Relaxed point defects in Zr2CuGe2 (C2/m)

Each is one defect in a periodic cell, named by the atoms that it adds and removes. Nearby atoms may have rearranged, and its site needn't be the most stable one. Unless it was free, the lattice is the bulk crystal's, which may come from another functional.

One Cu vacancy (Cu9Ge20Zr20), relaxed in r2SCAN:
49
Lattice="4.4621 0 -8.6731 10.1654 0 -0.005 -5.0827 -9.7672 0.0025" pbc="T T T"
Ge 5.649 -5.853 -8.107
Ge 10.732 -3.914 -8.109
Ge 10.754 0 -8.112
Ge 0.679 -8.008 -8.031
Ge 5.762 -1.76 -8.034
Cu 6.704 -7.806 -7.298
Cu 1.591 -5.91 -7.326
Cu 6.674 -3.857 -7.328
Cu 11.787 -1.961 -7.301
Zr 3.717 -7.844 -7.173
Zr 8.819 -5.857 -7.167
Zr 3.736 -3.91 -7.165
Zr 8.8 -1.923 -7.175
Zr 3.757 0 -7.159
Ge 8.059 0 -5.376
Zr 0.762 -7.814 -5.261
Ge 8.126 -7.815 -5.318
Ge 3.035 -5.862 -5.323
Zr 5.839 -5.864 -5.274
Zr 0.756 -3.903 -5.271
Ge 8.118 -3.905 -5.326
Ge 3.043 -1.953 -5.316
Zr 5.844 -1.953 -5.263
Zr 10.914 0 -5.262
Zr 3.705 -7.832 -3.418
Ge 6.506 -7.809 -3.357
Ge 1.414 -5.855 -3.364
Zr 8.779 -5.866 -3.409
Zr 3.696 -3.901 -3.406
Ge 6.497 -3.912 -3.367
Ge 1.423 -1.958 -3.354
Zr 8.788 -1.935 -3.421
Zr 3.708 0 -3.408
Ge 6.515 0 -3.37
Zr 0.722 -7.816 -1.527
Zr 5.8 -5.862 -1.503
Zr 0.717 -3.906 -1.501
Zr 5.804 -1.951 -1.529
Zr 10.861 0 -1.543
Cu 2.832 -5.869 -1.385
Cu 7.915 -3.898 -1.387
Cu 7.943 0 -1.361
Cu -2.26 -7.837 -1.341
Cu 2.823 -1.93 -1.343
Ge 3.929 -7.799 -0.56
Ge -1.206 -5.862 -0.574
Ge 3.877 -3.905 -0.577
Ge 9.012 -1.968 -0.562
Ge 3.891 0 -0.552
